Relaxed surfaces of InSi23 (Pm-3n)

Miller indices refer to the conventional cell with roughly a = 10.2 Å. A slab's termination, or an adsorbate's site, needn't be the most stable one. Unless it was free, the lattice is the bulk crystal's, which may come from another functional.

A (210) slab (6 In and 138 Si atoms), relaxed in r2SCAN with the first 52 atoms held:
144
Lattice="10.2099 0 0 0 22.83 0 0 0 27.8425" pbc="T T F"
Si 3.231 21.385 11.504
Si 6.979 21.385 11.504
Si 5.105 22.827 11.541
In 0 13.698 11.736
Si 5.105 4.569 11.931
Si 3.231 6.011 11.968
Si 6.979 6.011 11.968
Si 3.908 8.257 12.268
Si 6.302 8.257 12.268
Si 1.874 16.213 12.574
Si 8.336 16.213 12.574
Si 3.148 14.233 12.807
Si 7.062 14.233 12.807
Si 0 0 12.878
Si 0 4.229 12.951
Si 1.197 10.883 13.144
Si 9.013 10.883 13.144
Si 3.231 18.032 13.181
Si 6.979 18.032 13.181
Si 1.957 21.618 13.484
Si 8.253 21.618 13.484
Si 5.105 1.068 13.682
Si 1.874 5.404 13.787
Si 8.336 5.404 13.787
Si 0 2.088 14.022
Si 5.105 3.425 14.019
Si 2.552 9.132 14.019
Si 7.657 9.132 14.019
Si 5.105 14.84 14.019
Si 0 16.177 14.016
In 5.105 20.547 14.019
Si 1.874 12.86 14.251
Si 8.336 12.86 14.251
Si 5.105 17.196 14.356
Si 1.957 19.476 14.554
Si 8.253 19.476 14.554
Si 3.231 0.232 14.857
Si 6.979 0.232 14.857
Si 1.197 7.381 14.894
Si 9.013 7.381 14.894
Si 0 14.035 15.087
Si 3.148 4.031 15.231
Si 7.062 4.031 15.231
Si 0 18.264 15.161
Si 1.874 2.051 15.464
Si 8.336 2.051 15.464
Si 3.908 10.007 15.77
Si 6.302 10.007 15.77
Si 3.231 12.253 16.07
Si 6.979 12.253 16.07
Si 5.105 13.695 16.107
In 0 4.566 16.302
In 0 22.295 7.091
Si 5.105 13.478 7.208
In 5.105 6.117 7.323
Si 3.936 17.396 7.704
Si 6.274 17.396 7.704
Si 3.697 15.151 7.898
Si 6.513 15.151 7.898
Si 3.195 0.467 8.11
Si 7.014 0.467 8.11
Si 3.231 4.42 8.544
Si 6.979 4.42 8.544
Si 0 9.066 8.509
Si 2.154 2.423 8.574
Si 8.056 2.423 8.574
Si 0 13.335 8.626
Si 5.105 10.109 8.806
Si 1.102 20.006 9.134
Si 9.108 20.006 9.134
Si 1.883 14.534 9.257
Si 8.327 14.534 9.257
Si 5.105 1.146 9.402
Si 1.73 7.972 9.433
Si 8.48 7.972 9.433
Si 5.105 12.463 9.422
Si 2.592 18.233 9.434
Si 7.618 18.233 9.434
Si 0 2.502 9.488
Si 0 11.204 9.542
Si 5.105 3.549 9.747
Si 1.915 22.124 9.698
Si 8.295 22.124 9.698
Si 1.961 5.722 10.015
Si 8.249 5.722 10.015
Si 3.38 9.397 10.281
Si 6.83 9.397 10.281
Si 1.193 16.523 10.321
Si 9.017 16.523 10.321
Si 0 0.384 10.543
Si 0 4.554 10.613
Si 3.183 13.138 10.68
Si 7.027 13.138 10.68
Si 1.936 11.147 10.907
Si 8.274 11.147 10.907
Si 3.911 19.137 11.2
Si 6.299 19.137 11.2
Si 5.105 18.214 16.511
Si 3.235 19.655 16.547
Si 6.975 19.655 16.547
Si 3.911 21.917 16.821
Si 6.299 21.917 16.821
Si 1.936 7.121 17.133
Si 8.274 7.121 17.133
Si 3.185 5.13 17.356
Si 7.025 5.13 17.356
Si 0 13.722 17.427
Si 0 17.899 17.509
Si 1.193 1.74 17.716
Si 9.017 1.74 17.716
Si 3.375 8.872 17.759
Si 6.835 8.872 17.759
Si 1.959 12.549 18.022
Si 8.251 12.549 18.022
Si 5.105 14.67 18.303
Si 1.916 18.963 18.372
Si 8.294 18.963 18.372
Si 0 7.087 18.499
Si 5.105 5.811 18.616
Si 1.719 10.3 18.604
Si 8.491 10.3 18.604
Si 0 15.773 18.555
Si 5.105 17.058 18.634
Si 2.549 22.817 18.563
Si 7.661 22.817 18.563
Si 1.899 3.725 18.775
Si 8.311 3.725 18.775
Si 1.095 21.05 18.95
Si 9.115 21.05 18.95
Si 5.105 8.164 19.234
Si 0 4.926 19.333
Si 3.23 13.826 19.515
Si 6.98 13.826 19.515
Si 2.158 15.839 19.456
Si 8.052 15.839 19.456
Si 0 9.209 19.562
Si 3.225 17.77 19.906
Si 6.985 17.77 19.906
Si 3.958 0.911 20.188
Si 6.252 0.911 20.188
Si 3.706 3.162 20.161
Si 6.504 3.162 20.161
In 5.105 12.106 20.708
Si 5.105 4.839 20.867

A (100) slab (2 In and 46 Si atoms), relaxed in r2SCAN with the first 19 atoms held:
48
Lattice="10.2099 0 0 0 10.2099 0 0 0 24.5499" pbc="T T F"
Si 1.874 1.874 10.401
Si 8.336 1.874 10.401
Si 1.874 8.336 10.401
Si 8.336 8.336 10.401
Si 0 3.148 11.078
Si 0 7.062 11.078
In 0 0 12.275
Si 3.148 1.197 12.275
Si 7.062 1.197 12.275
Si 5.105 2.552 12.275
Si 5.105 7.657 12.275
Si 3.148 9.013 12.275
Si 7.062 9.013 12.275
Si 0 3.148 13.472
Si 0 7.062 13.472
Si 1.874 1.874 14.149
Si 8.336 1.874 14.149
Si 1.874 8.336 14.149
Si 8.336 8.336 14.149
Si 2.278 0 6.898
Si 7.932 0 6.898
Si 3.955 1.391 7.704
Si 6.255 1.391 7.704
Si 3.955 8.819 7.704
Si 6.255 8.819 7.704
Si 2.011 5.105 8.521
Si 8.199 5.105 8.521
Si 1.192 0 9.091
Si 9.018 0 9.091
Si 3.26 3.203 9.074
Si 6.95 3.203 9.074
Si 3.26 7.007 9.074
Si 6.95 7.007 9.074
Si 0 5.105 9.761
Si 5.105 3.919 10.335
Si 5.105 6.291 10.335
Si 5.105 3.875 14.263
Si 5.105 6.335 14.263
Si 0 5.105 14.682
Si 1.097 0 15.156
Si 9.113 0 15.156
Si 2.192 5.105 15.359
Si 8.018 5.105 15.359
Si 3.27 3.154 15.56
Si 6.94 3.154 15.56
Si 3.27 7.056 15.56
Si 6.94 7.056 15.56
In 5.105 5.105 17.356

A (110) slab (4 In and 92 Si atoms), relaxed in r2SCAN with the first 36 atoms held:
96
Lattice="10.2099 0 0 0 14.439 0 0 0 28.3581" pbc="T T F"
In 0 0 12.164
Si 1.874 2.651 12.164
Si 8.336 2.651 12.164
Si 3.231 4.569 12.164
Si 6.979 4.569 12.164
In 5.105 7.219 12.164
Si 3.231 9.87 12.164
Si 6.979 9.87 12.164
Si 1.874 11.788 12.164
Si 8.336 11.788 12.164
Si 3.148 0.847 13.01
Si 7.062 0.847 13.01
Si 1.957 6.373 13.01
Si 8.253 6.373 13.01
Si 0 3.072 13.543
Si 5.105 4.147 13.543
Si 5.105 1.805 13.969
Si 0 5.415 13.969
Si 3.908 9.445 14.389
Si 6.302 9.445 14.389
Si 1.197 12.213 14.389
Si 9.013 12.213 14.389
Si 1.874 0 14.814
Si 8.336 0 14.814
Si 3.231 7.219 14.814
Si 6.979 7.219 14.814
Si 0 1.379 15.236
Si 5.105 5.84 15.236
Si 2.552 10.829 15.774
Si 7.657 10.829 15.774
Si 5.105 1.379 16.311
Si 0 5.84 16.311
Si 3.231 0 16.733
Si 6.979 0 16.733
Si 1.874 7.219 16.733
Si 8.336 7.219 16.733
Si 3.966 2.173 7.379
Si 6.244 2.173 7.379
Si 1.139 5.047 7.379
Si 9.071 5.047 7.379
Si 0 8.964 7.904
Si 5.105 12.695 7.904
Si 3.671 0.05 8.099
Si 6.539 0.05 8.099
Si 1.434 7.169 8.099
Si 8.776 7.169 8.099
Si 2.552 3.61 8.554
Si 7.657 3.61 8.554
Si 5.105 8.682 9.071
Si 0 12.976 9.071
Si 3.287 7.262 9.535
Si 6.923 7.262 9.535
Si 1.818 14.397 9.535
Si 8.392 14.397 9.535
Si 1.193 2.212 9.927
Si 9.017 2.212 9.927
Si 3.912 5.008 9.927
Si 6.298 5.008 9.927
Si 0 9.039 10.327
Si 5.105 12.62 10.327
Si 5.105 10.267 10.807
Si 0 11.391 10.807
Si 1.946 8.076 11.331
Si 8.264 8.076 11.331
Si 3.159 13.583 11.331
Si 7.05 13.583 11.331
Si 1.199 9.438 17.166
Si 9.011 9.438 17.166
Si 3.906 12.221 17.166
Si 6.304 12.221 17.166
Si 0 1.748 17.584
Si 5.105 5.471 17.584
Si 5.105 3.137 17.938
Si 0 4.082 17.938
Si 1.972 0.838 18.523
Si 8.238 0.838 18.523
Si 3.133 6.381 18.523
Si 7.077 6.381 18.523
Si 3.196 2.669 19.25
Si 7.014 2.669 19.25
Si 1.909 4.551 19.25
Si 8.301 4.551 19.25
Si 1.942 9.827 19.389
Si 8.268 9.827 19.389
Si 3.163 11.832 19.389
Si 7.047 11.832 19.389
Si 3.001 7.927 20.301
Si 7.209 7.927 20.301
Si 2.104 13.732 20.301
Si 8.106 13.732 20.301
Si 5.105 8.822 20.362
Si 0 10.576 20.371
Si 5.105 11.083 20.371
Si 0 12.837 20.362
In 5.105 1.511 20.844
In 0 5.709 20.844

A (221) slab (6 In and 138 Si atoms), relaxed in r2SCAN with the first 57 atoms held:
144
Lattice="14.439 0 0 7.2195 21.6585 0 0 0 24.5545" pbc="T T F"
Si 8.066 4.534 10.43
Si 7.219 9.87 10.403
In 14.439 2.406 10.576
Si 12.634 7.821 10.576
Si 4.994 9.09 10.578
Si 16.665 17.381 10.573
Si 9.024 18.65 10.576
Si 6.373 0.279 10.721
Si 14.439 16.601 10.748
Si 13.592 5.656 10.827
Si 14.439 11.149 10.855
Si 10.292 7.679 10.977
Si 13.06 13.057 11.082
Si 2.651 4.174 11.2
Si 11.788 4.174 11.2
Si 18.049 15.642 11.426
Si 16.665 19.639 11.371
Si 16.665 11.646 11.481
Si 4.569 5.452 11.652
Si 9.87 5.452 11.652
Si 13.06 18.228 11.77
Si 3.072 1.947 11.876
Si 6.373 3.97 12.026
Si 14.439 20.136 11.998
Si 13.592 9.347 12.132
Si 14.439 14.683 12.105
Si 12.213 0.536 12.275
Si 5.415 1.805 12.277
In 7.219 7.219 12.277
Si 9.024 12.634 12.277
Si 16.665 13.903 12.28
Si 15.286 5.092 12.423
Si 7.219 21.414 12.45
Si 8.066 10.469 12.528
Si 7.219 15.962 12.557
Si 11.367 12.492 12.679
Si 8.599 17.87 12.784
Si 4.569 8.987 12.902
Si 9.87 8.987 12.902
Si 12.213 2.793 13.073
Si 18.049 20.455 13.128
Si 19.433 16.459 13.183
Si 11.788 10.265 13.354
Si 17.09 10.265 13.354
Si 1.379 1.382 13.472
Si 4.147 6.76 13.578
Si 14.439 3.29 13.699
Si 15.286 8.783 13.728
Si 8.066 14.16 13.833
Si 7.219 19.496 13.806
Si 9.445 5.349 13.977
Si 16.244 6.618 13.979
In 14.439 12.032 13.979
Si 12.634 17.447 13.979
Si 19.433 18.716 13.981
Si 6.373 9.905 14.125
Si 7.219 4.569 14.152
Si 14.222 6.933 6.913
Si 13.144 12.29 7.108
Si 18.804 15.883 7.44
Si 17.222 19.743 7.351
Si 9.69 16.284 7.668
Si 19.551 19.618 7.73
Si 14.425 1.567 7.769
Si 13.053 3.362 7.937
Si 16.215 7.674 7.901
Si 3.502 6.163 7.989
Si 5.918 17.542 7.965
In 14.249 19.217 8.145
Si 2.116 2.133 8.319
Si 16.391 9.899 8.257
Si 14.249 10.785 8.541
Si 17.79 17.738 8.488
Si 14.359 5.205 8.575
Si 13.773 8.467 8.577
Si 13.615 15.957 8.597
Si 11.572 16.946 8.796
Si 20.816 21.283 8.81
Si 2.171 4.422 8.874
Si 12.548 13.748 8.876
Si 10.307 14.451 8.852
Si 8.97 2.949 8.99
Si 7.972 17.116 9.079
Si 11.974 20.945 9.244
Si 11.288 2.799 9.338
Si 7.123 11.877 9.268
Si 8.663 8.298 9.368
Si 17.086 20.914 9.44
Si 5.048 12.585 9.451
Si 7.208 6.56 9.639
Si 19.34 14.911 9.568
Si 8.324 0.964 9.708
Si 18.012 10.799 9.736
Si 4.877 6.86 9.768
Si 2.825 0.558 9.909
Si 11.749 0.566 9.953
Si 8.552 13.497 10.133
Si 11.365 18.829 10.213
Si 7.114 15.325 10.311
Si 8.15 20.824 10.341
Si 13.52 15.277 14.218
Si 14.526 20.721 14.244
Si 5.795 0.826 14.383
Si 10.302 17.249 14.354
Si 17.128 13.867 14.603
Si 11.665 13.841 14.651
Si 10.843 3.621 14.816
Si 9.544 7.58 14.783
Si 7.206 7.858 14.91
Si 6.12 13.506 14.874
Si 16.74 21.174 14.972
Si 9.354 1.838 15.133
Si 18.992 15.202 15.135
Si 7.245 2.488 15.197
Si 5.751 6.116 15.22
Si 17.562 11.633 15.234
Si 9.75 15.103 15.281
Si 5.448 11.508 15.524
Si 13.633 18.978 15.518
Si 8.571 20.323 15.563
Si 1.969 0.925 15.726
Si 12.274 10.036 15.68
Si 15.275 14.79 15.746
Si 11.258 21.446 15.678
Si 10.369 19.029 15.924
Si 14.592 3.69 16.009
Si 15.112 5.999 15.989
Si 14.527 9.249 15.983
Si 18.279 18.304 16.062
Si 12.428 4.52 16.335
Si 12.292 12.306 16.313
In 7.502 16.424 16.392
Si 10.941 8.283 16.539
Si 15.715 18.478 16.524
Si 12.642 6.753 16.621
Si 15.871 11.038 16.72
Si 14.467 12.817 16.739
Si 16.533 16.429 16.869
Si 17.251 20.177 17.094
Si 18.867 16.337 17.248
Si 12.138 19.867 17.221
Si 1.288 2.299 17.506
Si 14.616 7.515 17.638
In 7.637 0.011 17.792

A (310) slab (8 In and 184 Si atoms), relaxed in r2SCAN with the first 90 atoms held:
192
Lattice="10.2099 0 0 0 32.2866 0 0 0 28.3521" pbc="T T F"
Si 1.874 10.544 11.447
Si 8.336 10.544 11.447
Si 3.231 26.687 11.447
Si 6.979 26.687 11.447
Si 5.105 3.85 11.534
Si 3.148 12.536 11.496
Si 7.062 12.536 11.496
Si 1.197 15.901 11.637
Si 9.013 15.901 11.637
Si 3.231 5.272 11.774
Si 6.979 5.272 11.774
Si 1.874 21.415 11.774
Si 8.336 21.415 11.774
Si 5.105 23.408 11.825
Si 0 31.479 11.825
Si 0 24.732 12.011
Si 1.957 30.194 12.253
Si 8.253 30.194 12.253
Si 3.908 7.453 12.389
Si 6.302 7.453 12.389
Si 0 3.369 12.496
Si 5.105 25.693 12.492
In 0 12.915 12.632
In 5.105 29.058 12.632
Si 5.105 0.136 12.772
Si 0 22.46 12.768
Si 3.908 18.377 12.874
Si 6.302 18.377 12.874
Si 1.957 27.922 13.011
Si 8.253 27.922 13.011
Si 0 1.098 13.253
Si 5.105 2.421 13.439
Si 0 26.636 13.439
Si 1.874 4.414 13.49
Si 8.336 4.414 13.49
Si 3.231 20.557 13.49
Si 6.979 20.557 13.49
Si 1.197 9.928 13.627
Si 9.013 9.928 13.627
Si 5.105 21.979 13.729
Si 3.148 13.293 13.768
Si 7.062 13.293 13.768
Si 1.874 15.285 13.817
Si 8.336 15.285 13.817
Si 3.231 31.429 13.817
Si 6.979 31.429 13.817
Si 2.552 8.072 14.246
Si 7.657 8.072 14.246
Si 1.874 0.858 14.675
Si 8.336 0.858 14.675
Si 3.148 2.85 14.725
Si 7.062 2.85 14.725
Si 3.231 17.001 14.675
Si 6.979 17.001 14.675
Si 5.105 26.45 14.763
Si 1.197 6.215 14.865
Si 9.013 6.215 14.865
Si 1.874 11.729 15.003
Si 8.336 11.729 15.003
Si 3.231 27.873 15.003
Si 6.979 27.873 15.003
Si 5.105 13.722 15.053
Si 0 21.793 15.053
Si 0 15.046 15.239
Si 1.957 20.508 15.482
Si 8.253 20.508 15.482
Si 3.908 30.053 15.618
Si 6.302 30.053 15.618
Si 5.105 16.007 15.72
Si 0 25.97 15.725
In 0 3.229 15.861
In 5.105 19.372 15.861
Si 0 12.774 15.997
Si 5.105 22.737 16.001
Si 3.908 8.691 16.103
Si 6.302 8.691 16.103
Si 1.957 18.236 16.239
Si 8.253 18.236 16.239
Si 0 23.698 16.482
Si 3.231 10.871 16.718
Si 6.979 10.871 16.718
Si 0 16.95 16.668
Si 5.105 25.022 16.668
Si 1.874 27.015 16.718
Si 8.336 27.015 16.718
Si 1.197 0.243 16.856
Si 9.013 0.243 16.856
Si 3.148 3.607 16.996
Si 7.062 3.607 16.996
Si 5.105 12.294 16.958
Si 3.229 0.401 7.196
Si 6.98 0.401 7.196
In 5.105 6.141 7.236
Si 1.113 29.296 7.64
Si 9.097 29.296 7.64
Si 2.16 2.241 7.92
Si 8.05 2.241 7.92
Si 2.428 27.498 7.92
Si 7.782 27.498 7.92
Si 3.232 4.243 8.138
Si 6.978 4.243 8.138
Si 5.105 13.25 8.072
Si 1.939 31.268 8.528
Si 8.271 31.268 8.528
Si 5.105 0.904 8.565
Si 0 8.778 8.704
Si 0 2.145 8.816
Si 1.112 25.915 8.832
Si 9.098 25.915 8.832
Si 3.715 14.836 8.977
Si 6.494 14.836 8.977
In 0 22.772 9.005
Si 5.105 3.223 9.216
Si 3.955 17.077 9.21
Si 6.255 17.077 9.21
Si 5.105 9.773 9.264
Si 0 32.165 9.541
Si 1.706 7.581 9.558
Si 8.504 7.581 9.558
Si 0 13.002 9.559
Si 3.912 28.093 9.648
Si 6.298 28.093 9.648
Si 1.955 5.272 9.807
Si 8.255 5.272 9.807
Si 0 10.74 10.041
Si 0 4.016 10.226
Si 5.105 12.017 10.193
Si 3.239 30.301 10.245
Si 6.971 30.301 10.245
Si 1.893 14.114 10.274
Si 8.317 14.114 10.274
Si 3.208 22.857 10.448
Si 7.002 22.857 10.448
Si 5.105 31.728 10.495
Si 3.348 8.89 10.61
Si 6.862 8.89 10.61
Si 1.973 24.827 10.698
Si 8.237 24.827 10.698
Si 1.093 19.462 10.854
Si 9.117 19.462 10.854
Si 2.595 17.71 11.004
Si 7.615 17.71 11.004
Si 1.935 5.635 17.045
Si 8.275 5.635 17.045
Si 3.227 21.719 17.057
Si 6.983 21.719 17.057
Si 2.088 23.677 17.476
Si 8.122 23.677 17.476
Si 2.633 30.751 17.509
Si 7.577 30.751 17.509
Si 1.099 29.008 17.6
Si 9.111 29.008 17.6
Si 3.381 7.279 17.911
Si 6.829 7.279 17.911
Si 5.105 16.671 18.005
Si 3.19 25.548 18.001
Si 7.02 25.548 18.001
Si 1.876 2.038 18.222
Si 8.334 2.038 18.222
Si 3.221 18.094 18.223
Si 6.989 18.094 18.223
Si 5.105 4.11 18.298
Si 0 12.117 18.264
Si 0 5.413 18.39
Si 1.967 10.896 18.698
Si 8.243 10.896 18.698
Si 3.971 20.25 18.713
Si 6.239 20.25 18.713
Si 0 16.21 18.911
Si 0 3.166 18.97
Si 1.746 8.585 18.963
Si 8.464 8.585 18.963
In 0 26.366 19.245
Si 5.105 6.345 19.253
Si 5.105 12.989 19.254
Si 3.934 31.291 19.381
Si 6.276 31.291 19.381
Si 3.705 1.258 19.477
Si 6.505 1.258 19.477
Si 0 7.383 19.711
Si 0 13.979 19.676
Si 2.089 16.791 19.77
Si 8.121 16.791 19.77
Si 5.105 15.293 19.974
Si 3.216 12.002 20.341
Si 6.993 12.002 20.341
Si 5.105 2.834 20.375
Si 2.138 13.988 20.628
Si 8.072 13.988 20.628
In 5.105 10.087 21.063
Si 3.255 15.803 21.469
Si 6.955 15.803 21.469

A (100) slab (4 In and 92 Si atoms), relaxed in r2SCAN:
96
Lattice="10.2099 0 0 0 20.4198 0 0 0 24.5499" pbc="T T F"
In 5.105 15.315 6.937
Si 0 12.853 7.238
Si 0 17.777 7.238
Si 1.76 14.201 7.695
Si 8.45 14.201 7.695
Si 1.76 16.429 7.695
Si 8.45 16.429 7.695
Si 5.105 12.148 8.127
Si 5.105 18.482 8.127
Si 3.216 3.194 8.935
Si 6.994 3.194 8.935
Si 3.216 7.016 8.935
Si 6.994 7.016 8.935
Si 5.105 1.988 9.027
Si 5.105 8.222 9.027
Si 3.39 13.401 9.148
Si 6.82 13.401 9.148
Si 3.39 17.228 9.148
Si 6.82 17.228 9.148
Si 0 11.58 9.209
Si 0 19.05 9.209
Si 0 0.875 9.74
Si 0 9.335 9.74
Si 5.105 10.43 9.778
Si 5.105 20.199 9.778
Si 3.891 5.105 10.105
Si 6.319 5.105 10.105
Si 1.962 1.905 10.372
Si 8.248 1.905 10.372
Si 1.962 8.305 10.372
Si 8.248 8.305 10.372
Si 3.923 15.315 10.441
Si 6.287 15.315 10.441
Si 1.902 12.156 10.465
Si 8.308 12.156 10.465
Si 1.902 18.474 10.465
Si 8.308 18.474 10.465
Si 3.15 10.244 11.09
Si 7.06 10.244 11.09
Si 3.15 20.386 11.09
Si 7.06 20.386 11.09
Si 2.581 5.105 12.141
Si 7.629 5.105 12.141
Si 1.203 3.189 12.203
Si 9.007 3.189 12.203
Si 1.203 7.021 12.203
Si 9.007 7.021 12.203
In 0 0 12.275
In 0 10.21 12.275
Si 1.203 13.398 12.347
Si 9.007 13.398 12.347
Si 1.203 17.231 12.347
Si 9.007 17.231 12.347
Si 2.581 15.315 12.409
Si 7.629 15.315 12.409
Si 3.15 0.034 13.46
Si 7.06 0.034 13.46
Si 3.15 10.176 13.46
Si 7.06 10.176 13.46
Si 1.902 1.946 14.085
Si 8.308 1.946 14.085
Si 3.923 5.105 14.109
Si 6.287 5.105 14.109
Si 1.902 8.264 14.085
Si 8.308 8.264 14.085
Si 1.962 12.115 14.178
Si 8.248 12.115 14.178
Si 1.962 18.515 14.178
Si 8.248 18.515 14.178
Si 3.891 15.315 14.445
Si 6.319 15.315 14.445
Si 5.105 0.22 14.772
Si 5.105 9.989 14.772
Si 0 11.085 14.81
Si 0 19.545 14.81
Si 0 1.37 15.34
Si 0 8.84 15.34
Si 3.39 3.191 15.402
Si 6.82 3.191 15.402
Si 3.39 7.019 15.402
Si 6.82 7.019 15.402
Si 5.105 12.198 15.523
Si 5.105 18.432 15.523
Si 3.216 13.404 15.615
Si 6.994 13.404 15.615
Si 3.216 17.226 15.615
Si 6.994 17.226 15.615
Si 5.105 1.938 16.423
Si 5.105 8.272 16.423
Si 1.76 3.991 16.855
Si 8.45 3.991 16.855
Si 1.76 6.219 16.855
Si 8.45 6.219 16.855
Si 0 2.643 17.311
Si 0 7.567 17.311
In 5.105 5.105 17.613
